Relaxed structures from a DFT study of gaseous W(tBu)Cl5; name: (tert-butyl)pentachlorotungsten

They can include metastable forms and fragments. An ion may have rearranged or come apart. Learned potentials proposed many of the starting structures.

The neutral form of W(tBu)Cl5 (4 C, 5 Cl, 9 H and 1 W atoms, singlet), relaxed in ωB97X-D3(BJ):
19
pbc="F F F"
W -0.034 -0.967 1.503
C 0.886 1.524 -0.307
C -0.026 0.294 -0.315
C -1.385 0.719 -0.876
C 0.593 -0.821 -1.206
H 0.801 2.032 -1.282
H 1.94 1.267 -0.151
H 0.577 2.237 0.47
H -2.019 -0.135 -1.141
H -1.219 1.315 -1.789
H -1.926 1.351 -0.158
H 0.684 -0.366 -2.208
H -0.042 -1.71 -1.318
H 1.604 -1.127 -0.904
Cl -0.941 1.058 2.264
Cl -1.997 -1.797 0.75
Cl 2.118 -0.339 1.784
Cl 0.805 -3.096 1.183
Cl -0.421 -1.439 3.702

The cation of W(tBu)Cl5 (4 C, 5 Cl, 9 H and 1 W atoms, charge +1, doublet), relaxed in ωB97X-D3(BJ):
19
pbc="F F F"
W 0.192 -2.232 1.914
C 0.731 2.103 -0.487
C -0.047 0.799 -0.478
C -1.536 0.985 -0.697
C 0.575 -0.275 -1.345
H 0.661 2.524 -1.503
H 1.793 1.944 -0.252
H 0.307 2.834 0.215
H -2.087 0.039 -0.622
H -1.673 1.378 -1.718
H -1.961 1.713 0.008
H 0.495 0.062 -2.39
H 0.043 -1.234 -1.27
H 1.641 -0.418 -1.12
Cl 0.113 0.235 1.363
Cl -1.697 -2.424 0.784
Cl 2.234 -2.237 1.094
Cl 0.229 -4.357 2.54
Cl -0.014 -1.439 3.965

The anion of W(tBu)Cl5 (4 C, 5 Cl, 9 H and 1 W atoms, charge -1, doublet), relaxed in ωB97X-D3(BJ):
19
pbc="F F F"
W 1.451 1.005 -0.053
C -0.992 -0.556 -1.371
C -0.318 -0.283 -0.021
C -1.238 0.645 0.814
C -0.178 -1.623 0.712
H -0.322 -1.123 -2.033
H -1.278 0.369 -1.886
H -1.906 -1.16 -1.207
H -1.433 1.608 0.32
H -0.844 0.839 1.823
H -2.21 0.128 0.931
H 0.554 -2.269 0.206
H 0.143 -1.493 1.754
H -1.155 -2.143 0.712
Cl 3.664 1.732 -0.537
Cl 2.227 -0.857 -1.31
Cl 2.179 0.104 1.978
Cl 0.652 2.108 -1.953
Cl 1.005 2.969 1.12

The neutral form of W(tBu)Cl4 (4 C, 4 Cl, 9 H and 1 W atoms, doublet), relaxed in ωB97X-D3(BJ):
18
pbc="F F F"
W 0.275 0.447 1.717
C 0.808 0.784 -1.285
C 0.023 -0.089 -0.292
C -1.494 0.191 -0.385
C 0.331 -1.566 -0.591
H 1.891 0.745 -1.092
H 0.493 1.834 -1.255
H 0.635 0.396 -2.304
H -1.742 1.249 -0.204
H -2.085 -0.442 0.295
H -1.815 -0.047 -1.414
H -0.334 -2.248 -0.049
H 1.37 -1.823 -0.333
H 0.203 -1.736 -1.674
Cl -0.181 -1.674 2.501
Cl 2.438 0.155 2.231
Cl 0.706 2.659 1.222
Cl -1.521 1.165 2.911

The cation of W(tBu)Cl4 (4 C, 4 Cl, 9 H and 1 W atoms, charge +1, singlet), relaxed in ωB97X-D3(BJ):
18
pbc="F F F"
W 0.325 0.441 1.709
C 0.808 0.78 -1.283
C 0.001 -0.088 -0.296
C -1.514 0.201 -0.371
C 0.327 -1.568 -0.584
H 1.888 0.763 -1.07
H 0.462 1.821 -1.296
H 0.666 0.356 -2.289
H -1.765 1.26 -0.205
H -2.112 -0.433 0.301
H -1.827 -0.043 -1.401
H -0.374 -2.249 -0.085
H 1.354 -1.834 -0.294
H 0.242 -1.72 -1.671
Cl -0.175 -1.622 2.397
Cl 2.409 0.205 2.364
Cl 0.693 2.57 1.151
Cl -1.408 1.16 2.922

The anion of W(tBu)Cl4 (4 C, 4 Cl, 9 H and 1 W atoms, charge -1, triplet), relaxed in ωB97X-D3(BJ):
18
pbc="F F F"
W 0.536 -1.297 1.194
C 0.356 -0.232 -1.579
C -0.059 0.234 -0.171
C -1.595 0.325 -0.078
C 0.534 1.625 0.082
H 1.451 -0.332 -1.664
H 0.033 0.523 -2.322
H -0.095 -1.198 -1.846
H -1.92 0.647 0.924
H -1.958 1.079 -0.804
H -2.082 -0.635 -0.303
H 1.633 1.615 0.032
H 0.259 2.013 1.074
H 0.157 2.331 -0.686
Cl 2.46 -2.395 0.551
Cl -0.861 -1.491 3.019
Cl -0.763 -2.976 0.063
Cl 1.914 0.164 2.514
